Relaxed structures: I4/mmm VNi3(101) on Pm-3m TbHg(100)

8 cells of VNi3(101) on 8 of TbHg(100), with [1-1-1] along [012]; the film is strained by +4.0% and −4.8% in the plane and +0.0% along its normal. The learned potential PET-MAD placed the film on the substrate, for up to three pairs of terminations. DFT then relaxed up to 6 Å on each side of the interface, with the rest of the substrate held and the rest of the film rigid, and the same atoms of each slab alone.

The interface (32 Hg, 96 Ni, 32 Tb and 32 V atoms), relaxed in r2SCAN+rVV10:
192
Lattice="3.6946 7.3893 0 -11.0839 7.3893 0 0 0 40.32" pbc="T T F"
Hg -1.849 1.84 6.986
Hg -5.544 5.535 6.986
Hg -1.849 5.535 6.986
Hg 1.845 5.535 6.986
Hg -9.238 9.23 6.986
Hg -5.544 9.23 6.986
Hg -1.849 9.23 6.986
Hg -5.544 12.924 6.986
Tb -3.695 3.689 8.638
Tb -0.001 3.689 8.638
Tb -7.39 7.384 8.638
Tb -3.695 7.384 8.638
Tb -0.001 7.384 8.638
Tb -7.39 11.079 8.638
Tb -3.696 11.079 8.638
Tb -7.39 14.773 8.638
Hg -1.845 1.853 10.518
Hg -5.54 5.548 10.518
Hg -1.845 5.548 10.518
Hg 1.849 5.548 10.518
Hg -9.235 9.243 10.518
Hg -5.54 9.242 10.518
Hg -1.845 9.243 10.518
Hg -5.54 12.937 10.518
Tb 0 0 12.364
Tb -3.695 3.695 12.364
Tb 0 3.695 12.364
Tb -7.389 7.389 12.364
Tb -3.695 7.389 12.364
Tb 0 7.389 12.364
Tb -7.389 11.084 12.364
Tb -3.695 11.084 12.364
Hg -1.847 1.847 14.211
Hg -5.542 5.542 14.211
Hg -1.847 5.542 14.211
Hg 1.847 5.542 14.211
Hg -9.237 9.237 14.211
Hg -5.542 9.237 14.211
Hg -1.847 9.237 14.211
Hg -5.542 12.931 14.211
Tb 0.003 3.689 15.899
Tb -7.404 7.398 15.866
Tb -3.805 3.622 16.008
Tb 3.638 7.326 16.026
Tb -3.594 7.507 15.995
Tb -7.354 11.126 16.119
Tb 0.063 7.403 16.213
Tb -3.765 11.109 16.293
Hg -1.935 5.409 17.44
Hg -5.487 5.783 17.473
Hg -9.255 9.175 17.56
Hg -1.656 1.908 17.718
Hg 1.726 5.32 17.808
Hg -5.702 9.119 17.767
Hg -5.488 13.235 17.82
Hg -1.807 9.251 17.906
Tb -7.867 7.804 20.044
Tb 0.791 3.219 20.081
Tb 2.832 7.025 20.073
Tb -3.868 8.606 20.144
Tb -6.205 11.357 20.098
Tb -3.34 2.304 20.172
Tb -5.756 4.867 20.21
Tb -1.398 6.037 20.213
Ni -1.209 1.65 21.801
Ni -3.538 4.407 21.804
Ni 0.65 5.331 21.792
Ni -5.852 7.115 21.801
Ni -1.684 8.102 21.816
Ni -8.168 9.922 21.783
Ni -4.029 10.818 21.796
Ni -6.285 13.608 21.765
V -1.272 3.876 22.515
V -7.762 5.677 22.506
V -3.592 6.618 22.531
V 0.595 7.561 22.51
V -10.035 8.465 22.482
V -5.914 9.367 22.51
V -1.753 10.319 22.548
V -8.199 12.169 22.485
Ni 1.063 3.384 23.232
Ni 2.924 7.08 23.225
Ni -7.715 7.987 23.234
Ni -5.875 11.683 23.236
Ni -3.09 2.472 23.254
Ni -5.404 5.226 23.272
Ni -1.231 6.169 23.259
Ni -3.561 8.919 23.26
Ni -0.733 2.005 24.108
Ni -3.039 4.781 24.113
Ni 1.122 5.7 24.102
Ni -9.513 6.614 24.09
Ni -5.36 7.544 24.107
Ni -1.194 8.476 24.116
Ni -7.671 10.31 24.096
Ni -3.515 11.237 24.103
Ni -4.863 3.388 24.875
Ni -0.703 4.311 24.863
Ni -7.179 6.153 24.86
Ni -3.016 7.083 24.869
Ni 1.141 8.004 24.861
Ni -9.487 8.922 24.852
Ni -5.333 9.85 24.861
Ni -7.637 12.618 24.853
V -0.195 0.153 25.643
V 1.652 3.847 25.644
V -7.129 8.468 25.646
V -5.282 12.162 25.648
V -2.499 2.927 25.653
V -4.815 5.7 25.66
V -0.652 6.622 25.656
V -2.969 9.394 25.656
Ni -0.147 2.463 26.427
Ni -2.456 5.237 26.431
Ni 1.7 6.157 26.427
Ni -8.927 7.081 26.422
Ni -4.769 8.009 26.428
Ni -0.609 8.931 26.433
Ni -7.079 10.777 26.423
Ni -2.923 11.703 26.427
Ni -4.272 3.849 27.214
Ni -0.115 4.773 27.214
Ni -6.581 6.62 27.214
Ni -2.424 7.544 27.214
Ni 1.732 8.468 27.214
Ni -8.89 9.391 27.214
Ni -4.734 10.315 27.214
Ni -7.043 13.086 27.214
Ni -1.912 3.393 27.997
Ni -4.222 6.164 27.997
Ni -0.065 7.088 27.997
Ni -10.687 8.011 27.997
Ni -6.531 8.935 27.997
Ni -2.374 9.859 27.997
Ni -8.84 11.706 27.997
Ni -4.683 12.63 27.997
V 0.446 2.939 28.763
V -6.02 4.786 28.763
V -1.863 5.71 28.763
V 2.293 6.633 28.763
V -8.329 7.557 28.763
V -4.173 8.481 28.763
V -0.016 9.404 28.763
V -6.482 11.252 28.763
Ni -1.34 1.564 29.562
Ni -3.649 4.335 29.562
Ni 0.507 5.259 29.562
Ni -5.958 7.106 29.562
Ni -1.802 8.03 29.562
Ni -8.268 9.877 29.562
Ni -4.111 10.801 29.562
Ni -6.42 13.572 29.562
Ni -1.311 3.869 30.3
Ni -7.777 5.716 30.3
Ni -3.62 6.64 30.3
Ni 0.536 7.564 30.3
Ni -10.086 8.487 30.3
Ni -5.929 9.411 30.3
Ni -1.773 10.335 30.3
Ni -8.239 12.182 30.3
Ni -3.122 2.481 31.062
Ni 1.034 3.405 31.062
Ni -5.432 5.252 31.062
Ni -1.275 6.176 31.062
Ni 2.881 7.1 31.062
Ni -7.741 8.023 31.062
Ni -3.584 8.947 31.062
Ni -5.893 11.718 31.062
V -0.743 2.034 31.966
V -3.053 4.805 31.966
V 1.104 5.729 31.966
V -9.518 6.653 31.966
V -5.362 7.576 31.966
V -1.205 8.5 31.966
V -7.671 10.347 31.966
V -3.514 11.271 31.966
Ni -4.877 3.401 32.563
Ni -0.72 4.325 32.563
Ni -7.186 6.172 32.563
Ni -3.029 7.096 32.563
Ni 1.127 8.019 32.563
Ni -9.495 8.943 32.563
Ni -5.338 9.867 32.563
Ni -7.647 12.638 32.563
Ni -2.571 2.939 33.362
Ni 1.585 3.862 33.362
Ni -4.88 5.71 33.362
Ni -0.724 6.633 33.362
Ni 3.433 7.557 33.362
Ni -7.19 8.481 33.362
Ni -3.033 9.404 33.362
Ni -5.342 12.175 33.362

The strained slab of I4/mmm VNi3(101) alone (96 Ni and 32 V atoms), relaxed in r2SCAN+rVV10:
128
Lattice="3.6946 7.3893 0 -11.0839 7.3893 0 0 0 25.6" pbc="T T F"
Ni -1.239 1.604 7.002
Ni -3.549 4.376 7.002
Ni 0.607 5.299 7.002
Ni -5.858 7.147 7.002
Ni -1.701 8.07 7.002
Ni -8.166 9.918 7.002
Ni -4.012 10.84 7.002
Ni -6.321 13.612 7.002
V -1.234 3.882 7.785
V -7.7 5.729 7.785
V -3.543 6.653 7.785
V 0.614 7.576 7.785
V -10.008 8.5 7.785
V -5.852 9.424 7.785
V -1.696 10.348 7.785
V -8.162 12.195 7.785
Ni -3.08 2.473 8.419
Ni 1.077 3.397 8.419
Ni -5.389 5.245 8.42
Ni -1.232 6.168 8.42
Ni 2.924 7.092 8.42
Ni -7.698 8.015 8.42
Ni -3.541 8.939 8.42
Ni -5.851 11.71 8.42
Ni -0.716 2.02 9.276
Ni -3.025 4.791 9.276
Ni 1.132 5.715 9.276
Ni -9.49 6.638 9.276
Ni -5.334 7.562 9.276
Ni -1.177 8.486 9.276
Ni -7.643 10.333 9.276
Ni -3.487 11.257 9.276
Ni -4.841 3.411 10.063
Ni -0.684 4.335 10.063
Ni -7.15 6.182 10.063
Ni -2.993 7.106 10.063
Ni 1.163 8.029 10.063
Ni -9.459 8.953 10.063
Ni -5.302 9.877 10.063
Ni -7.612 12.648 10.063
V -0.181 0.176 10.85
V -2.49 2.947 10.849
V 1.667 3.871 10.849
V -4.799 5.718 10.85
V -0.642 6.642 10.849
V -7.108 8.489 10.849
V -2.951 9.412 10.849
V -5.261 12.184 10.849
Ni -0.133 2.487 11.621
Ni -2.442 5.258 11.621
Ni 1.715 6.182 11.621
Ni -8.907 7.106 11.621
Ni -4.751 8.029 11.621
Ni -0.595 8.953 11.621
Ni -7.06 10.8 11.621
Ni -2.904 11.724 11.621
Ni -4.253 3.874 12.41
Ni -0.097 4.798 12.41
Ni -6.562 6.645 12.41
Ni -2.406 7.569 12.41
Ni 1.751 8.492 12.41
Ni -8.871 9.416 12.41
Ni -4.715 10.34 12.41
Ni -7.024 13.111 12.41
Ni -1.894 3.417 13.193
Ni -4.203 6.188 13.193
Ni -0.046 7.112 13.193
Ni -10.669 8.036 13.193
Ni -6.512 8.959 13.193
Ni -2.356 9.883 13.193
Ni -8.821 11.73 13.193
Ni -4.665 12.654 13.193
V 0.464 2.963 13.959
V -6.001 4.81 13.959
V -1.845 5.734 13.959
V 2.312 6.658 13.959
V -8.31 7.581 13.959
V -4.154 8.505 13.959
V 0.002 9.429 13.959
V -6.463 11.276 13.959
Ni -1.322 1.589 14.758
Ni -3.631 4.36 14.758
Ni 0.526 5.283 14.758
Ni -5.94 7.13 14.758
Ni -1.784 8.054 14.758
Ni -8.249 9.901 14.758
Ni -4.093 10.825 14.758
Ni -6.402 13.596 14.758
Ni -1.292 3.893 15.496
Ni -7.758 5.741 15.496
Ni -3.602 6.664 15.496
Ni 0.555 7.588 15.496
Ni -10.067 8.512 15.496
Ni -5.911 9.435 15.496
Ni -1.754 10.359 15.496
Ni -8.22 12.206 15.496
Ni -3.104 2.506 16.258
Ni 1.053 3.43 16.258
Ni -5.413 5.277 16.258
Ni -1.256 6.201 16.258
Ni 2.9 7.124 16.258
Ni -7.722 8.048 16.258
Ni -3.566 8.972 16.258
Ni -5.875 11.743 16.258
V -0.725 2.059 17.162
V -3.034 4.83 17.162
V 1.122 5.754 17.162
V -9.5 6.677 17.162
V -5.343 7.601 17.162
V -1.187 8.525 17.162
V -7.652 10.372 17.162
V -3.496 11.296 17.162
Ni -4.858 3.426 17.759
Ni -0.702 4.349 17.759
Ni -7.167 6.197 17.759
Ni -3.011 7.12 17.759
Ni 1.146 8.044 17.759
Ni -9.476 8.968 17.759
Ni -5.32 9.891 17.759
Ni -7.629 12.662 17.759
Ni -0.243 0.192 18.558
Ni -2.553 2.963 18.558
Ni 1.604 3.887 18.558
Ni -4.862 5.734 18.558
Ni -0.705 6.658 18.558
Ni -7.171 8.505 18.558
Ni -3.014 9.429 18.558
Ni -5.324 12.2 18.558

The interface (32 Hg, 96 Ni, 32 Tb and 32 V atoms), relaxed in r2SCAN+rVV10:
192
Lattice="3.6946 7.3893 0 -11.0839 7.3893 0 0 0 40.32" pbc="T T F"
Hg -1.849 1.84 7.107
Hg -5.544 5.535 7.107
Hg -1.849 5.535 7.107
Hg 1.845 5.535 7.107
Hg -9.238 9.23 7.107
Hg -5.544 9.23 7.107
Hg -1.849 9.23 7.107
Hg -5.544 12.924 7.107
Tb -3.695 3.689 8.758
Tb -0.001 3.689 8.758
Tb -7.39 7.384 8.758
Tb -3.695 7.384 8.758
Tb -0.001 7.384 8.758
Tb -7.39 11.079 8.758
Tb -3.696 11.079 8.758
Tb -7.39 14.773 8.758
Hg -1.845 1.853 10.638
Hg -5.54 5.548 10.638
Hg -1.845 5.548 10.638
Hg 1.849 5.548 10.638
Hg -9.235 9.243 10.638
Hg -5.54 9.242 10.638
Hg -1.845 9.243 10.638
Hg -5.54 12.937 10.638
Tb 0 0 12.484
Tb -3.695 3.695 12.484
Tb 0 3.695 12.484
Tb -7.389 7.389 12.484
Tb -3.695 7.389 12.484
Tb 0 7.389 12.484
Tb -7.389 11.084 12.484
Tb -3.695 11.084 12.484
Hg -1.847 1.847 14.332
Hg -5.542 5.542 14.332
Hg -1.847 5.542 14.332
Hg 1.847 5.542 14.332
Hg -9.237 9.237 14.332
Hg -5.542 9.237 14.332
Hg -1.847 9.237 14.332
Hg -5.542 12.931 14.332
Tb -3.708 7.446 15.922
Tb -7.417 7.31 16.041
Tb -0.024 3.708 16.081
Tb 3.645 7.325 16.207
Tb 0.161 7.43 16.236
Tb -7.428 11.14 16.205
Tb -3.739 3.65 16.328
Tb -3.702 11.135 16.328
Hg -1.975 5.791 17.54
Hg -9.147 9.116 17.628
Hg -5.571 9.072 17.674
Hg -5.46 5.887 17.869
Hg -1.927 9.103 17.865
Hg -5.653 12.976 17.978
Hg -1.522 1.887 18.071
Hg 0.867 5.236 18.545
Tb 3.075 6.334 20.093
Tb -7.75 7.123 20.073
Tb -3.836 7.805 20.073
Tb 0.832 2.445 20.23
Tb -5.766 3.987 20.17
Tb 0.153 8.505 20.161
Tb -6.17 10.689 20.154
Tb -1.695 4.858 20.268
Ni 0.86 4.785 21.529
Ni -1.082 1.05 21.659
Ni -3.395 3.61 21.74
Ni -5.609 6.445 21.66
Ni -1.535 7.335 21.735
Ni -7.958 9.314 21.709
Ni -3.851 10.149 21.708
Ni -5.978 13.002 21.651
Ni -9.821 7.924 22.347
Ni -5.678 8.77 22.346
Ni -7.92 11.644 22.341
Ni -0.976 3.316 22.438
Ni -7.449 5.085 22.381
Ni -3.348 5.967 22.391
Ni 0.838 7.003 22.432
Ni -1.543 9.665 22.396
V 3.194 6.527 23.125
V -7.449 7.399 23.126
V -3.318 8.292 23.142
V -5.594 11.117 23.137
V 1.349 2.866 23.151
V -5.136 4.605 23.154
V -0.946 5.555 23.173
V 0.867 9.251 23.163
Ni -0.458 1.423 23.983
Ni -2.762 4.173 24.01
Ni 1.38 5.114 23.959
Ni -5.11 6.929 23.984
Ni -0.927 7.864 24.011
Ni -7.391 9.736 23.989
Ni -3.251 10.628 23.997
Ni -5.556 13.423 23.989
Ni -6.924 5.544 24.749
Ni -2.761 6.47 24.747
Ni -9.217 8.338 24.727
Ni -5.075 9.237 24.731
Ni -7.377 12.029 24.737
Ni -0.434 3.71 24.783
Ni 1.414 7.404 24.771
Ni -0.909 10.164 24.75
Ni -2.251 2.32 25.532
Ni -4.57 5.084 25.523
Ni -0.404 6.015 25.533
Ni -6.884 7.858 25.51
Ni -2.725 8.777 25.518
Ni -9.179 10.638 25.52
Ni -5.037 11.549 25.516
Ni -7.33 14.331 25.514
V 0.108 1.863 26.301
V -2.205 4.638 26.308
V 1.955 5.561 26.297
V -8.67 6.485 26.297
V -4.517 7.404 26.295
V -0.354 8.332 26.307
V -6.824 10.179 26.3
V -2.67 11.1 26.3
Ni -4.008 3.25 27.095
Ni 0.148 4.173 27.095
Ni -6.318 6.021 27.095
Ni -2.161 6.944 27.095
Ni 1.995 7.868 27.095
Ni -8.627 8.792 27.095
Ni -4.47 9.715 27.095
Ni -6.779 12.486 27.095
Ni -1.653 2.792 27.876
Ni -3.962 5.563 27.876
Ni 0.195 6.486 27.876
Ni -10.427 7.41 27.876
Ni -6.271 8.334 27.876
Ni -2.114 9.257 27.876
Ni -8.58 11.105 27.876
Ni -4.423 12.028 27.876
Ni 0.697 2.333 28.646
Ni -5.769 4.18 28.646
Ni -1.612 5.104 28.646
Ni 2.544 6.028 28.646
Ni -8.078 6.951 28.646
Ni -3.921 7.875 28.646
Ni 0.235 8.799 28.646
Ni -6.231 10.646 28.646
V -1.097 0.96 29.412
V -3.407 3.731 29.412
V 0.75 4.654 29.412
V -5.716 6.502 29.412
V -1.559 7.425 29.412
V -8.025 9.273 29.412
V -3.868 10.196 29.412
V -6.178 12.967 29.412
Ni -1.049 3.265 30.208
Ni -7.515 5.112 30.208
Ni -3.358 6.036 30.208
Ni 0.798 6.959 30.208
Ni -9.824 7.883 30.208
Ni -5.667 8.807 30.208
Ni -1.511 9.73 30.208
Ni -7.976 11.578 30.208
Ni 1.281 2.802 30.981
Ni -5.185 4.65 30.981
Ni -1.028 5.573 30.981
Ni 3.128 6.497 30.981
Ni -7.494 7.421 30.981
Ni -3.337 8.344 30.981
Ni 0.819 9.268 30.981
Ni -5.646 11.115 30.981
Ni -0.517 1.421 31.815
Ni -2.826 4.192 31.815
Ni 1.331 5.116 31.815
Ni -5.135 6.963 31.815
Ni -0.978 7.887 31.815
Ni -7.444 9.734 31.815
Ni -3.287 10.658 31.815
Ni -5.597 13.429 31.815
V -0.501 3.715 32.495
V -6.966 5.562 32.495
V -2.81 6.486 32.495
V 1.346 7.409 32.495
V -9.276 8.333 32.495
V -5.119 9.257 32.495
V -0.963 10.18 32.495
V -7.428 12.028 32.495
Ni -2.349 2.289 33.239
Ni -4.658 5.06 33.239
Ni -0.502 5.984 33.239
Ni -6.967 7.831 33.239
Ni -2.811 8.755 33.239
Ni -9.276 10.602 33.239
Ni -5.12 11.526 33.239
Ni -7.429 14.297 33.239

The strained slab of I4/mmm VNi3(101) alone (96 Ni and 32 V atoms), relaxed in r2SCAN+rVV10:
128
Lattice="3.6946 7.3893 0 -11.0839 7.3893 0 0 0 25.6" pbc="T T F"
Ni -1.007 0.99 6.998
Ni -3.316 3.761 6.998
Ni 0.84 4.684 6.998
Ni -5.625 6.532 6.998
Ni -1.469 7.455 6.998
Ni -7.934 9.302 6.998
Ni -3.778 10.226 6.998
Ni -6.087 12.997 6.998
Ni -0.992 3.298 7.807
Ni -7.457 5.145 7.807
Ni -3.301 6.069 7.807
Ni 0.856 6.993 7.807
Ni -9.766 7.916 7.807
Ni -5.61 8.84 7.807
Ni -1.453 9.764 7.807
Ni -7.919 11.611 7.807
V 1.321 2.808 8.379
V -5.145 4.655 8.379
V -0.989 5.579 8.379
V 3.168 6.503 8.379
V -7.454 7.426 8.378
V -3.297 8.35 8.379
V 0.859 9.274 8.378
V -5.607 11.121 8.379
Ni -0.465 1.427 9.314
Ni -2.773 4.198 9.314
Ni 1.383 5.122 9.314
Ni -5.083 6.969 9.314
Ni -0.926 7.893 9.314
Ni -7.392 9.74 9.314
Ni -3.235 10.664 9.314
Ni -5.544 13.435 9.314
Ni -0.44 3.727 10.092
Ni -6.905 5.574 10.092
Ni -2.749 6.498 10.092
Ni 1.407 7.421 10.092
Ni -9.215 8.345 10.092
Ni -5.058 9.269 10.092
Ni -0.902 10.193 10.092
Ni -7.367 12.04 10.092
Ni -2.259 2.336 10.828
Ni -4.568 5.107 10.828
Ni -0.412 6.03 10.828
Ni -6.877 7.877 10.828
Ni -2.721 8.801 10.828
Ni -9.186 10.649 10.828
Ni -5.03 11.572 10.828
Ni -7.339 14.343 10.828
V 0.105 1.887 11.605
V -2.204 4.658 11.605
V 1.952 5.581 11.605
V -8.67 6.505 11.605
V -4.513 7.429 11.605
V -0.357 8.352 11.605
V -6.822 10.2 11.605
V -2.666 11.123 11.605
Ni -4 3.275 12.415
Ni 0.157 4.199 12.415
Ni -6.309 6.046 12.415
Ni -2.152 6.969 12.415
Ni 2.004 7.893 12.415
Ni -8.618 8.817 12.415
Ni -4.461 9.74 12.415
Ni -6.771 12.511 12.415
Ni -1.644 2.817 13.195
Ni -3.953 5.588 13.195
Ni 0.204 6.511 13.195
Ni -10.418 7.435 13.195
Ni -6.262 8.359 13.195
Ni -2.105 9.282 13.195
Ni -8.571 11.13 13.195
Ni -4.415 12.053 13.195
Ni 0.706 2.358 13.966
Ni -5.76 4.205 13.966
Ni -1.604 5.129 13.966
Ni 2.553 6.053 13.966
Ni -8.069 6.976 13.966
Ni -3.913 7.9 13.966
Ni 0.244 8.824 13.966
Ni -6.222 10.671 13.966
V -1.089 0.985 14.732
V -3.398 3.756 14.732
V 0.759 4.68 14.732
V -5.707 6.527 14.732
V -1.55 7.451 14.732
V -8.016 9.298 14.732
V -3.86 10.222 14.732
V -6.169 12.992 14.732
Ni -1.04 3.29 15.528
Ni -7.506 5.137 15.528
Ni -3.349 6.061 15.528
Ni 0.807 6.984 15.528
Ni -9.815 7.908 15.528
Ni -5.659 8.832 15.528
Ni -1.502 9.755 15.528
Ni -7.968 11.603 15.528
Ni 1.29 2.828 16.301
Ni -5.176 4.675 16.301
Ni -1.019 5.598 16.301
Ni 3.137 6.522 16.301
Ni -7.485 7.446 16.301
Ni -3.329 8.369 16.301
Ni 0.828 9.293 16.301
Ni -5.638 11.14 16.301
Ni -0.508 1.446 17.135
Ni -2.817 4.217 17.135
Ni 1.34 5.141 17.135
Ni -5.126 6.988 17.135
Ni -0.969 7.912 17.135
Ni -7.435 9.759 17.135
Ni -3.279 10.683 17.135
Ni -5.588 13.454 17.135
V -0.492 3.74 17.814
V -6.958 5.587 17.814
V -2.801 6.511 17.814
V 1.355 7.434 17.814
V -9.267 8.358 17.814
V -5.11 9.282 17.814
V -0.954 10.205 17.814
V -7.42 12.053 17.814
Ni -2.34 2.314 18.559
Ni -4.649 5.085 18.559
Ni -0.493 6.009 18.559
Ni -6.958 7.856 18.559
Ni -2.802 8.78 18.559
Ni -9.267 10.627 18.559
Ni -5.111 11.551 18.559
Ni -7.42 14.322 18.559

The interface (32 Hg, 96 Ni, 32 Tb and 32 V atoms), relaxed in r2SCAN+rVV10:
192
Lattice="3.6946 7.3893 0 -11.0839 7.3893 0 0 0 40.32" pbc="T T F"
Hg -1.849 1.84 7.066
Hg -5.544 5.535 7.066
Hg -1.849 5.535 7.066
Hg 1.845 5.535 7.066
Hg -9.238 9.23 7.066
Hg -5.544 9.23 7.066
Hg -1.849 9.23 7.066
Hg -5.544 12.924 7.066
Tb -3.695 3.689 8.717
Tb -0.001 3.689 8.717
Tb -7.39 7.384 8.717
Tb -3.695 7.384 8.717
Tb -0.001 7.384 8.717
Tb -7.39 11.079 8.717
Tb -3.696 11.079 8.717
Tb -7.39 14.773 8.717
Hg -1.845 1.853 10.597
Hg -5.54 5.548 10.597
Hg -1.845 5.548 10.597
Hg 1.849 5.548 10.597
Hg -9.235 9.243 10.597
Hg -5.54 9.242 10.597
Hg -1.845 9.243 10.597
Hg -5.54 12.937 10.597
Tb 0 0 12.443
Tb -3.695 3.695 12.443
Tb 0 3.695 12.443
Tb -7.389 7.389 12.443
Tb -3.695 7.389 12.443
Tb 0 7.389 12.443
Tb -7.389 11.084 12.443
Tb -3.695 11.084 12.443
Hg -1.847 1.847 14.29
Hg -5.542 5.542 14.29
Hg -1.847 5.542 14.29
Hg 1.847 5.542 14.29
Hg -9.237 9.237 14.29
Hg -5.542 9.237 14.29
Hg -1.847 9.237 14.29
Hg -5.542 12.931 14.29
Tb -7.422 7.427 15.839
Tb -7.379 14.7 15.994
Tb -3.768 3.674 16.134
Tb -0.053 7.295 16.131
Tb -3.495 7.409 16.148
Tb -0.068 3.736 16.217
Tb -7.407 11.163 16.218
Tb -3.7 11.081 16.328
Hg -1.771 1.644 17.585
Hg -5.658 5.963 17.586
Hg -9.233 9.082 17.647
Hg -5.655 9.134 17.666
Hg 1.784 5.612 17.927
Hg -5.442 13.314 17.9
Hg -1.363 9.091 18.286
Hg -2.901 5.235 18.612
Tb -3.742 8.154 19.807
Tb -0.526 6.359 19.93
Tb -7.459 7.711 19.934
Tb -5.595 4.389 19.993
Tb 3.433 7.149 20.024
Tb -5.747 11.242 20.014
Tb 1.425 3.366 20.117
Tb -2.636 2.509 20.187
V -2.966 4.845 21.743
V -1.276 8.463 21.797
V -5.355 6.933 21.944
V -3.497 10.568 21.935
V -9.29 6.239 22.034
Ni -0.681 4.267 22.091
V 1.384 5.68 22.081
V -7.502 9.933 22.097
V -0.506 1.965 22.156
Ni 1.125 7.949 22.184
Ni -9.425 8.541 22.187
Ni -7.553 12.241 22.183
Ni -7.102 5.525 22.27
Ni -5.283 9.231 22.261
Ni -4.777 3.216 22.433
Ni -3.003 6.962 22.413
Ni 1.556 3.489 23.104
Ni -0.642 6.468 23.12
Ni 3.425 7.16 23.102
Ni -7.186 7.901 23.13
Ni -5.322 11.606 23.136
Ni -2.431 2.82 23.19
Ni -4.734 5.371 23.362
Ni -2.898 9.084 23.45
Ni -2.408 5.043 24.068
Ni -4.761 7.697 24.128
Ni -0.519 8.711 24.054
Ni -2.896 11.398 24.131
Ni 1.699 5.835 24.233
Ni -8.971 6.729 24.186
Ni -7.117 10.442 24.213
Ni -0.116 2.131 24.28
V -0.164 4.45 24.756
V 1.714 8.149 24.78
V -8.916 9.027 24.832
V -7.084 12.734 24.83
V -4.218 3.544 24.912
V -6.599 6.292 24.864
V -2.353 7.245 24.908
V -4.757 9.995 24.874
Ni -0.058 6.771 25.64
Ni -6.538 8.592 25.642
Ni -4.694 12.288 25.642
Ni -1.908 3.082 25.664
Ni -4.201 5.863 25.68
Ni -10.706 7.655 25.665
Ni -2.347 9.563 25.708
Ni -8.876 11.358 25.655
Ni -6.03 4.472 26.445
Ni -1.867 5.378 26.436
Ni -4.18 8.162 26.441
Ni -0.018 9.068 26.435
Ni 0.438 2.604 26.498
Ni 2.281 6.295 26.481
Ni -8.343 7.219 26.46
Ni -6.499 10.916 26.468
Ni -1.382 1.219 27.225
Ni -3.691 3.99 27.225
Ni 0.465 4.914 27.225
Ni -6 6.761 27.225
Ni -1.844 7.685 27.225
Ni -8.31 9.532 27.225
Ni -4.153 10.456 27.225
Ni -6.462 13.226 27.225
V -1.32 3.538 28.007
V -7.785 5.386 28.007
V -3.629 6.309 28.007
V 0.528 7.233 28.007
V -10.094 8.157 28.007
V -5.938 9.08 28.007
V -1.782 10.004 28.007
V -8.247 11.851 28.007
Ni -3.112 2.161 28.766
Ni 1.044 3.085 28.766
Ni -5.422 4.932 28.766
Ni -1.265 5.856 28.766
Ni 2.891 6.779 28.766
Ni -7.731 7.703 28.766
Ni -3.574 8.627 28.766
Ni -5.883 11.398 28.766
Ni -0.758 1.703 29.551
Ni -3.067 4.474 29.551
Ni 1.09 5.397 29.551
Ni -5.376 7.245 29.551
Ni -1.219 8.168 29.551
Ni -7.685 10.016 29.551
Ni -3.529 10.939 29.551
Ni -5.838 13.71 29.551
Ni -0.727 4.009 30.299
Ni -7.192 5.856 30.299
Ni -3.036 6.78 30.299
Ni 1.121 7.703 30.299
Ni -9.501 8.627 30.299
Ni -5.345 9.551 30.299
Ni -1.188 10.474 30.299
Ni -7.654 12.322 30.299
V -2.519 2.627 31.146
V 1.638 3.55 31.146
V -4.828 5.398 31.146
V -0.672 6.321 31.146
V 3.485 7.245 31.146
V -7.137 8.169 31.146
V -2.981 9.092 31.146
V -5.29 11.863 31.146
Ni -0.148 2.184 31.882
Ni -2.458 4.955 31.882
Ni 1.699 5.879 31.882
Ni -8.923 6.802 31.882
Ni -4.767 7.726 31.882
Ni -0.61 8.65 31.882
Ni -7.076 10.497 31.882
Ni -2.919 11.421 31.882
Ni -4.279 3.548 32.647
Ni -0.123 4.472 32.647
Ni -6.588 6.319 32.647
Ni -2.432 7.243 32.647
Ni 1.724 8.167 32.647
Ni -8.898 9.09 32.647
Ni -4.741 10.014 32.647
Ni -7.05 12.785 32.647
Ni -1.963 3.073 33.269
Ni -4.272 5.843 33.269
Ni -0.116 6.767 33.269
Ni -10.738 7.691 33.269
Ni -6.581 8.614 33.269
Ni -2.425 9.538 33.269
Ni -8.89 11.385 33.269
Ni -4.734 12.309 33.269
